Relaxed surfaces of AlLiCd2Te4 (Pmn21)

Miller indices refer to the conventional cell with roughly a = 9.0 Å, b = 7.8 Å, c = 7.3 Å. A slab's termination, or an adsorbate's site, needn't be the most stable one. Unless it was free, the lattice is the bulk crystal's, which may come from another functional.

A (110) slab (4 Al, 8 Cd, 4 Li and 16 Te atoms), relaxed in r2SCAN+rVV10:
32
Lattice="7.3585 0 0 0 11.8905 0 0 0 25.0532" pbc="T T F"
Te 0.866 11.287 7.112
Te 4.524 8.174 7.58
Li 3.459 10.684 7.664
Cd 7.069 9.03 8.149
Te 0.807 3.33 8.473
Te 4.8 0.813 9.011
Al 0.115 0.878 9.091
Cd 3.428 3.201 9.279
Te 1.128 7.506 10.025
Al 3.751 7.586 9.959
Cd 0.058 4.955 10.641
Te 4.591 5.203 10.762
Te 0.893 11.847 11.439
Cd 3.734 11.793 11.486
Te 4.707 9.171 11.848
Li 0.107 9.213 11.871
Li 3.786 4.213 13.182
Te 1.028 4.256 13.206
Cd 0.055 1.633 13.567
Te 4.572 1.579 13.614
Te 0.912 8.223 14.291
Cd 3.737 8.471 14.413
Te 4.807 5.921 15.028
Al 0.072 5.84 15.094
Cd 7.108 10.225 15.775
Te 1.121 0.723 16.042
Al 3.794 0.658 15.962
Te 4.486 10.096 16.58
Cd 3.39 4.396 16.904
Li 7.138 2.742 17.389
Te 0.845 5.252 17.473
Te 4.546 2.139 17.941

A (010) slab (4 Al, 8 Cd, 4 Li and 16 Te atoms), relaxed in r2SCAN+rVV10:
32
Lattice="7.3585 0 0 0 9.0599 0 0 0 27.1303" pbc="T T F"
Te 4.383 2.356 6.976
Te 4.383 6.704 6.976
Cd 6.915 2.269 7.91
Cd 6.915 6.791 7.91
Li 3.829 0 8.349
Al 3.763 4.53 8.254
Te 1.099 4.53 8.404
Te 1.022 0 8.656
Te 4.706 4.53 10.738
Te 4.83 0 10.95
Li 0.108 4.53 10.967
Al 0.091 0 11.123
Te 0.921 2.209 12.243
Cd 3.758 2.3 12.182
Cd 3.758 6.76 12.182
Te 0.921 6.851 12.243
Cd 0.079 2.23 14.948
Te 4.6 2.321 14.887
Te 4.6 6.739 14.887
Cd 0.079 6.83 14.948
Al 3.77 4.53 16.007
Li 3.788 0 16.163
Te 1.151 4.53 16.18
Te 1.027 0 16.392
Te 4.701 4.53 18.474
Te 4.778 0 18.726
Li 0.15 4.53 18.782
Al 0.084 0 18.876
Cd 3.236 2.261 19.221
Cd 3.236 6.799 19.221
Te 0.703 2.174 20.154
Te 0.703 6.886 20.154

A (230) slab (10 Al, 20 Cd, 10 Li and 40 Te atoms), relaxed in r2SCAN+rVV10:
80
Lattice="7.3585 0 0 0 31.2401 0 0 0 25.6472" pbc="T T F"
Te 4.513 4.311 7.162
Te 4.76 27.976 7.224
Te 0.825 30.58 7.246
Te 0.873 7.467 7.25
Li 3.462 6.775 7.699
Cd 7.052 5.075 7.857
Al 7.131 28.402 8.065
Cd 3.469 30.259 8.058
Te 4.403 23.833 8.946
Te 0.83 11.075 9.307
Te 4.55 16.048 9.287
Te 1.132 3.236 9.418
Al 3.759 3.311 9.406
Te 4.809 8.509 9.393
Te 0.942 19.236 9.429
Al 0.124 8.559 9.474
Te 0.942 26.648 9.462
Cd 3.929 26.427 9.569
Cd 0.058 0.656 9.687
Li 6.956 24.129 9.701
Te 4.587 0.824 9.798
Li 3.55 18.546 9.825
Cd 7.081 16.856 9.978
Cd 3.452 10.826 10.088
Te 1.138 14.948 11.514
Al 3.762 15.048 11.517
Cd 3.767 22.938 11.468
Li 0.116 4.53 11.582
Te 4.713 4.5 11.559
Te 0.904 7.202 11.601
Al 0.104 20.276 11.65
Te 4.816 20.251 11.563
Cd 3.747 7.151 11.658
Cd 0.07 12.339 11.706
Te 0.897 22.763 11.722
Te 4.605 12.552 11.892
Cd 0.024 27.895 11.89
Te 4.553 27.96 11.855
Te 1.015 30.586 11.979
Li 3.777 30.616 11.989
Li 0.097 16.244 13.659
Te 4.694 16.274 13.669
Te 0.926 3.068 13.755
Te 0.874 18.9 13.792
Cd 3.703 18.965 13.757
Cd 3.749 3.281 13.942
Te 4.576 24.098 13.925
Te 4.584 8.418 14.046
Cd 0.068 8.469 13.989
Al 3.783 26.584 13.997
Al 0.083 0.572 14.131
Te 4.817 0.672 14.134
Te 1.033 11.12 14.088
Li 3.796 11.09 14.065
Te 1.137 26.609 14.084
Cd 0.088 23.922 14.179
Cd 7.131 4.794 15.56
Cd 3.402 30.004 15.669
Te 0.908 14.796 15.849
Li 7.23 28.314 15.822
Li 3.277 22.731 15.946
Cd 3.737 14.964 15.96
Cd 0.25 20.433 16.078
Al 3.804 7.061 16.173
Al 0.08 12.309 16.241
Te 4.811 12.384 16.229
Te 4.621 20.213 16.185
Te 4.621 27.624 16.218
Te 4.51 4.545 16.341
Te 1.13 7.111 16.254
Te 0.871 30.812 16.361
Te 0.724 23.027 16.701
Cd 7.148 16.601 17.59
Al 3.452 18.458 17.583
Cd 3.373 10.545 17.79
Li 7.142 8.845 17.949
Te 4.552 8.153 18.397
Te 4.504 16.28 18.401
Te 1.081 18.884 18.423
Te 0.834 11.309 18.485

A (100) slab (4 Al, 8 Cd, 4 Li and 16 Te atoms), relaxed in r2SCAN+rVV10 with the first 16 atoms held:
32
Lattice="7.3585 0 0 0 7.7007 0 0 0 30.2971" pbc="T T F"
Te 4.734 1.291 11.72
Al 7.354 1.337 11.72
Li 3.695 6.472 11.72
Te 0.951 6.595 11.72
Te 0.825 2.483 13.923
Cd 3.653 2.525 14.013
Te 4.504 5.218 14.047
Cd 7.332 5.176 13.957
Te 4.63 1.106 16.25
Li 0.016 1.228 16.25
Te 1.055 6.409 16.25
Al 3.675 6.363 16.25
Cd 3.653 2.525 18.487
Te 4.504 5.218 18.453
Cd 7.332 5.176 18.543
Te 0.825 2.483 18.577
Te 4.479 1.189 6.984
Te 1.057 6.166 6.956
Li 7.133 0.809 7.581
Al 3.37 6.764 7.777
Cd 3.671 2.465 9.36
Cd 0.07 5.232 9.397
Te 4.554 5.181 9.434
Te 0.82 2.479 9.524
Te 4.702 1.275 20.796
Al 7.339 1.354 20.79
Te 0.947 6.599 20.789
Li 3.726 6.414 20.918
Cd 3.427 3.129 22.453
Cd 6.864 4.9 22.492
Te 0.771 2.456 23.014
Te 4.383 5.467 23.4

A (230) slab (10 Al, 20 Cd, 10 Li and 40 Te atoms), relaxed in r2SCAN+rVV10 with the first 48 atoms held:
80
Lattice="7.3585 0 0 0 31.2401 0 0 0 27.7338" pbc="T T F"
Te 4.63 4.487 11.479
Te 0.825 7.19 11.53
Li 0.016 4.547 11.586
Cd 3.653 7.132 11.611
Te 1.055 14.983 11.627
Al 3.675 14.961 11.587
Te 4.734 20.198 11.64
Te 0.825 22.702 11.591
Cd 3.653 22.801 11.583
Cd 7.332 12.381 11.684
Te 4.504 12.479 11.676
Al 7.354 20.221 11.681
Te 4.504 27.991 11.737
Cd 7.332 28.049 11.657
Li 3.695 30.635 11.682
Te 0.951 30.695 11.788
Te 4.63 16.165 13.713
Te 0.825 3.141 13.825
Cd 3.653 3.239 13.817
Li 0.016 16.226 13.819
Cd 3.653 18.811 13.844
Te 0.825 18.869 13.763
Al 3.675 26.64 13.82
Te 4.734 0.637 13.874
Al 7.354 0.659 13.914
Cd 7.332 8.488 13.89
Li 3.695 11.073 13.915
Cd 7.332 24.059 13.917
Te 4.504 24.158 13.909
Te 1.055 26.662 13.86
Te 4.504 8.43 13.97
Te 0.951 11.134 14.021
Te 4.63 27.844 15.946
Cd 3.653 14.918 16.05
Te 0.825 30.548 15.997
Te 4.504 4.597 16.142
Te 1.055 7.101 16.093
Al 3.675 7.078 16.053
Te 4.734 12.315 16.107
Al 7.354 12.338 16.147
Te 0.825 14.819 16.058
Cd 7.332 20.167 16.123
Li 3.695 22.752 16.148
Li 0.016 27.905 16.052
Cd 3.653 30.49 16.077
Cd 7.332 4.498 16.151
Te 4.504 20.109 16.204
Te 0.951 22.812 16.254
Te 4.405 4.337 7.123
Te 0.767 7.505 7.177
Li 3.329 6.755 7.649
Cd 6.919 5.129 7.822
Te 4.329 0.657 9.328
Al 3.726 3.184 9.337
Te 4.71 8.461 9.328
Te 0.672 11.101 9.257
Te 1.057 3.313 9.376
Al 0.025 8.563 9.409
Te 4.43 16.047 9.366
Te 0.799 19.194 9.44
Cd 3.301 10.755 9.904
Li 3.391 18.496 9.881
Cd 6.909 1.088 9.989
Cd 6.979 16.793 10.024
Cd 3.3 10.506 17.709
Cd 3.23 26.211 17.744
Cd 6.98 16.544 17.83
Li 7.07 8.803 17.853
Te 4.478 8.105 18.294
Al 3.704 18.735 18.324
Te 0.751 11.252 18.368
Te 1.031 18.838 18.406
Te 4.736 23.986 18.358
Al 0.047 24.115 18.397
Te 0.65 26.642 18.406
Te 4.351 16.198 18.477
Cd 3.24 22.17 19.911
Li 7.008 20.544 20.085
Te 4.446 19.794 20.557
Te 0.726 22.962 20.611

A (100) slab (4 Al, 8 Cd, 4 Li and 16 Te atoms), relaxed in r2SCAN+rVV10:
32
Lattice="7.3585 0 0 0 7.7007 0 0 0 32.4442" pbc="T T F"
Te 0.904 2.19 7.044
Cd 0.743 4.546 8.153
Te 4.608 1.605 9.015
Al 7.159 1.415 9.261
Te 0.943 6.701 9.712
Li 3.709 6.937 9.889
Cd 3.629 2.396 11.487
Te 0.772 2.457 11.519
Te 4.445 5.145 11.825
Cd 7.261 5.114 11.881
Te 4.562 1.103 13.846
Li 7.307 1.241 13.876
Al 3.636 6.352 14.003
Te 1.012 6.428 14.084
Cd 3.612 2.54 16.077
Te 0.78 2.473 16.226
Te 4.46 5.228 16.218
Cd 7.291 5.161 16.368
Te 4.691 1.272 18.36
Al 7.316 1.349 18.441
Li 3.628 6.46 18.568
Te 0.883 6.598 18.598
Te 0.766 2.555 20.62
Cd 3.582 2.587 20.563
Te 4.451 5.244 20.926
Cd 7.308 5.305 20.957
Li 0.03 0.764 22.555
Te 4.623 1 22.733
Al 3.48 6.285 23.183
Te 0.929 6.096 23.429
Cd 4.423 3.155 24.291
Te 4.583 5.511 25.4

A (110) slab (6 Al, 12 Cd, 6 Li and 24 Te atoms), relaxed in r2SCAN+rVV10 with the first 22 atoms held:
48
Lattice="7.3585 0 0 0 11.8905 0 0 0 30.9208" pbc="T T F"
Cd 3.653 11.779 11.535
Te 4.63 9.155 11.903
Li 0.016 9.234 11.996
Li 3.695 4.192 13.058
Te 0.951 4.271 13.151
Cd 7.332 1.648 13.519
Te 4.504 1.606 13.609
Cd 3.653 8.369 14.432
Te 0.825 8.274 14.459
Te 4.734 5.824 14.977
Al 7.354 5.853 15.013
Te 1.055 0.699 15.943
Al 3.675 0.67 15.908
Cd 7.332 10.044 16.488
Te 4.504 10.14 16.462
Te 0.825 4.917 17.312
Cd 3.653 4.875 17.402
Te 4.63 2.252 17.77
Li 0.016 2.331 17.863
Li 3.695 9.179 18.925
Te 0.951 9.258 19.018
Cd 7.332 6.635 19.386
Te 0.769 11.3 7.082
Te 4.437 8.225 7.594
Li 3.367 10.728 7.644
Cd 6.988 9.058 8.181
Te 0.729 3.344 8.437
Te 4.719 0.805 9.051
Al 0.036 0.89 9.068
Cd 3.348 3.199 9.243
Al 3.669 7.629 9.97
Te 1.042 7.573 10.094
Cd 7.347 4.995 10.586
Te 4.521 5.223 10.692
Te 0.817 11.851 11.409
Te 4.496 6.562 19.512
Te 0.842 1.3 20.229
Cd 3.668 1.528 20.335
Te 4.722 10.841 20.827
Al 7.348 10.785 20.95
Cd 7.027 3.324 21.678
Al 3.715 5.633 21.853
Te 1.039 5.718 21.87
Te 4.408 3.179 22.483
Cd 3.308 9.356 22.74
Li 7.046 7.686 23.277
Te 0.758 10.189 23.326
Te 4.448 7.113 23.839
